Relaxed structures from a DFT study of CH3NCH adsorbed on Si-terminated ZrSi2(021) (axes c < a < b)

They can include metastable forms and reference structures, such as a clean host or a free molecule. Learned potentials proposed many of the starting structures, and made any amorphous part.

A slab (C2H4NSi36Zr18), relaxed in rev-vdW-DF2 with the first 30 atoms held:
61
Lattice="9.9472 0 0 -3.7619 9.2084 0 0 0 25" pbc="T T F"
Si 2.498 0.55 6
Si 4.559 3.619 6
Si 6.621 6.689 6
Si 7.399 1.712 6.352
Si -0.487 4.781 6.352
Si 1.575 7.851 6.352
Zr 9.669 0.187 7.045
Zr 1.783 3.256 7.045
Zr 3.845 6.326 7.045
Zr 4.782 1.242 7.301
Zr 6.844 4.311 7.301
Zr -1.041 7.381 7.301
Si -0.833 2.787 7.994
Si 1.229 5.856 7.994
Si 3.291 8.926 7.994
Si 2.007 0.879 8.345
Si 4.068 3.949 8.345
Si 6.13 7.018 8.345
Si 5.917 2.707 9.291
Si -1.969 5.777 9.291
Si 0.093 8.846 9.291
Si 8.756 0.8 9.642
Si 0.871 3.869 9.642
Si 2.932 6.939 9.642
Zr 3.141 2.345 10.335
Zr 5.202 5.414 10.335
Zr -2.683 8.484 10.335
Zr 6.14 0.33 10.591
Zr 8.202 3.4 10.591
Zr 0.316 6.469 10.591
Si 0.501 1.89 11.289
Si 2.577 4.957 11.283
Si 4.633 8.018 11.283
Si -0.387 9.169 11.63
Si 5.421 3.056 11.651
Si -2.479 6.104 11.651
Si 7.261 1.819 12.581
Si -0.638 4.868 12.58
Si 1.422 7.954 12.597
Si 2.265 2.953 13.011
Si 4.348 5.988 13.028
Si -3.577 9.065 13.012
Zr 4.602 1.39 13.591
Zr 6.643 4.447 13.642
Zr -1.246 7.493 13.591
Zr 1.683 5.557 13.872
Zr 3.74 8.618 13.871
Zr -0.402 2.498 13.955
Si 1.997 0.886 14.36
Si 3.896 4.056 14.556
Si 5.965 7.138 14.556
Si 6.992 1.939 14.91
Si -0.851 5.073 14.909
Si 1.188 8.111 14.934
C 1.348 1.331 16.075
N 0.273 2.054 16.122
H 1.835 1.009 17.016
C -0.288 2.439 17.41
H 8.633 2.049 17.489
H -0.342 3.536 17.471
H 0.322 2.05 18.241

A slab (C2H4NSi36Zr18), relaxed in rev-vdW-DF2 with the first 30 atoms held:
61
Lattice="9.9472 0 0 -3.7619 9.2084 0 0 0 25" pbc="T T F"
Si 2.498 0.55 6
Si 4.559 3.619 6
Si 6.621 6.689 6
Si 7.399 1.712 6.352
Si -0.487 4.781 6.352
Si 1.575 7.851 6.352
Zr 9.669 0.187 7.045
Zr 1.783 3.256 7.045
Zr 3.845 6.326 7.045
Zr 4.782 1.242 7.301
Zr 6.844 4.311 7.301
Zr -1.041 7.381 7.301
Si -0.833 2.787 7.994
Si 1.229 5.856 7.994
Si 3.291 8.926 7.994
Si 2.007 0.879 8.345
Si 4.068 3.949 8.345
Si 6.13 7.018 8.345
Si 5.917 2.707 9.291
Si -1.969 5.777 9.291
Si 0.093 8.846 9.291
Si 8.756 0.8 9.642
Si 0.871 3.869 9.642
Si 2.932 6.939 9.642
Zr 3.141 2.345 10.335
Zr 5.202 5.414 10.335
Zr -2.683 8.484 10.335
Zr 6.14 0.33 10.591
Zr 8.202 3.4 10.591
Zr 0.316 6.469 10.591
Si 0.513 1.889 11.256
Si 2.569 4.962 11.271
Si 4.657 8.021 11.311
Si 5.387 3.049 11.639
Si -2.489 6.136 11.683
Si -0.433 9.206 11.656
Si 7.211 1.834 12.585
Si -0.698 4.915 12.65
Si 1.385 7.981 12.591
Si 2.243 2.972 12.958
Si 4.262 5.964 12.976
Si -3.562 9.103 12.97
Zr 4.546 1.418 13.648
Zr 6.592 4.459 13.655
Zr -1.279 7.58 13.667
Zr -0.407 2.475 13.835
Zr 1.646 5.572 13.866
Zr 3.7 8.646 13.874
Si 1.843 1.096 14.476
Si 3.835 4.062 14.529
Si 5.935 7.177 14.45
Si 7.031 1.965 14.933
Si 1.19 8.108 14.938
Si -0.818 4.907 15.077
C 7.463 5.611 15.608
N -2.597 7.084 15.588
H 7.029 5.162 16.519
H -2.68 8.82 16.786
C -2.495 7.742 16.896
H -1.48 7.591 17.301
H 6.715 7.317 17.599

A slab (C2H4NSi36Zr18), relaxed in rev-vdW-DF2 with the first 30 atoms held:
61
Lattice="9.9472 0 0 -3.7619 9.2084 0 0 0 25" pbc="T T F"
Si 2.498 0.55 6
Si 4.559 3.619 6
Si 6.621 6.689 6
Si 7.399 1.712 6.352
Si -0.487 4.781 6.352
Si 1.575 7.851 6.352
Zr 9.669 0.187 7.045
Zr 1.783 3.256 7.045
Zr 3.845 6.326 7.045
Zr 4.782 1.242 7.301
Zr 6.844 4.311 7.301
Zr -1.041 7.381 7.301
Si -0.833 2.787 7.994
Si 1.229 5.856 7.994
Si 3.291 8.926 7.994
Si 2.007 0.879 8.345
Si 4.068 3.949 8.345
Si 6.13 7.018 8.345
Si 5.917 2.707 9.291
Si -1.969 5.777 9.291
Si 0.093 8.846 9.291
Si 8.756 0.8 9.642
Si 0.871 3.869 9.642
Si 2.932 6.939 9.642
Zr 3.141 2.345 10.335
Zr 5.202 5.414 10.335
Zr -2.683 8.484 10.335
Zr 6.14 0.33 10.591
Zr 8.202 3.4 10.591
Zr 0.316 6.469 10.591
Si 0.511 1.892 11.274
Si 2.568 4.944 11.254
Si 4.646 8.01 11.294
Si 3.332 -0.001 11.646
Si 5.391 3.055 11.653
Si -2.493 6.134 11.684
Si 7.221 1.829 12.585
Si -0.677 4.92 12.65
Si 1.392 7.97 12.566
Si 2.249 2.922 12.987
Si 4.309 5.987 12.972
Si -3.526 9.072 13.016
Zr 4.552 1.39 13.644
Zr 6.598 4.44 13.653
Zr -1.218 7.544 13.664
Zr 1.703 5.559 13.835
Zr 3.698 8.648 13.841
Zr -0.397 2.479 13.884
Si 1.828 1.028 14.541
Si 3.859 4.043 14.495
Si 5.84 7.159 14.483
Si 7.021 1.947 14.93
Si 1.234 8.076 14.906
Si -0.731 5.001 15.041
C 6.823 5.96 15.528
N -1.726 6.37 15.719
H 6.352 5.569 16.447
C -1.439 6.963 17.035
H -0.357 7.126 17.144
H -1.959 7.931 17.121
H -1.789 6.295 17.841

A slab (C2H4NSi36Zr18), relaxed in rev-vdW-DF2 with the first 30 atoms held:
61
Lattice="9.9472 0 0 -3.7619 9.2084 0 0 0 25" pbc="T T F"
Si 2.498 0.55 6
Si 4.559 3.619 6
Si 6.621 6.689 6
Si 7.399 1.712 6.352
Si -0.487 4.781 6.352
Si 1.575 7.851 6.352
Zr 9.669 0.187 7.045
Zr 1.783 3.256 7.045
Zr 3.845 6.326 7.045
Zr 4.782 1.242 7.301
Zr 6.844 4.311 7.301
Zr -1.041 7.381 7.301
Si -0.833 2.787 7.994
Si 1.229 5.856 7.994
Si 3.291 8.926 7.994
Si 2.007 0.879 8.345
Si 4.068 3.949 8.345
Si 6.13 7.018 8.345
Si 5.917 2.707 9.291
Si -1.969 5.777 9.291
Si 0.093 8.846 9.291
Si 8.756 0.8 9.642
Si 0.871 3.869 9.642
Si 2.932 6.939 9.642
Zr 3.141 2.345 10.335
Zr 5.202 5.414 10.335
Zr -2.683 8.484 10.335
Zr 6.14 0.33 10.591
Zr 8.202 3.4 10.591
Zr 0.316 6.469 10.591
Si 4.625 8.021 11.249
Si 0.517 1.909 11.279
Si 2.57 4.952 11.277
Si -0.41 9.185 11.647
Si 5.401 3.064 11.671
Si -2.445 6.093 11.653
Si 7.226 1.843 12.634
Si -0.635 4.842 12.614
Si 1.428 7.952 12.579
Si -3.526 9.088 12.834
Si 2.271 2.915 13.048
Si 4.314 5.994 13.058
Zr 4.55 1.372 13.613
Zr -1.2 7.515 13.61
Zr 6.634 4.465 13.679
Zr 3.772 8.688 13.842
Zr 1.681 5.543 13.867
Zr -0.397 2.295 13.964
Si 6.096 7.226 14.368
Si 1.894 0.896 14.473
Si 3.883 4.06 14.586
Si 1.247 8.086 14.916
Si 6.844 2.028 15.007
Si -0.815 4.968 14.952
C 9.112 0.553 15.498
N 5.296 8.373 15.626
H 8.963 1.029 16.487
H 4.699 6.737 16.825
C 4.958 7.798 16.946
H 4.098 8.33 17.378
H 5.826 7.885 17.619

A slab (C2H4NSi36Zr18), relaxed in rev-vdW-DF2 with the first 30 atoms held:
61
Lattice="9.9472 0 0 -3.7619 9.2084 0 0 0 25" pbc="T T F"
Si 2.498 0.55 6
Si 4.559 3.619 6
Si 6.621 6.689 6
Si 7.399 1.712 6.352
Si -0.487 4.781 6.352
Si 1.575 7.851 6.352
Zr 9.669 0.187 7.045
Zr 1.783 3.256 7.045
Zr 3.845 6.326 7.045
Zr 4.782 1.242 7.301
Zr 6.844 4.311 7.301
Zr -1.041 7.381 7.301
Si -0.833 2.787 7.994
Si 1.229 5.856 7.994
Si 3.291 8.926 7.994
Si 2.007 0.879 8.345
Si 4.068 3.949 8.345
Si 6.13 7.018 8.345
Si 5.917 2.707 9.291
Si -1.969 5.777 9.291
Si 0.093 8.846 9.291
Si 8.756 0.8 9.642
Si 0.871 3.869 9.642
Si 2.932 6.939 9.642
Zr 3.141 2.345 10.335
Zr 5.202 5.414 10.335
Zr -2.683 8.484 10.335
Zr 6.14 0.33 10.591
Zr 8.202 3.4 10.591
Zr 0.316 6.469 10.591
Si 0.517 1.875 11.301
Si 2.562 4.952 11.291
Si 4.642 8.02 11.292
Si 5.408 3.042 11.645
Si -2.483 6.134 11.669
Si -0.422 9.183 11.66
Si 7.242 1.817 12.573
Si -0.681 4.913 12.612
Si 1.399 7.977 12.591
Si 2.247 3.048 12.93
Si 4.226 5.955 12.951
Si -3.565 9.089 12.969
Zr 4.524 1.43 13.63
Zr 6.572 4.45 13.618
Zr -1.255 7.55 13.713
Zr 3.72 8.645 13.822
Zr -0.409 2.498 13.852
Zr 1.629 5.589 13.878
Si 1.799 0.954 14.549
Si 5.982 7.152 14.465
Si 3.834 4.081 14.551
Si 7.013 1.96 14.898
Si 1.23 8.151 14.93
Si -0.91 5.01 14.958
C -2.745 7.644 15.787
N -2.006 8.778 15.841
H -2.62 6.973 16.649
H 3.291 0.563 16.9
C -1.265 9.037 17.09
H -0.817 8.105 17.466
H 1.8 0.239 17.836
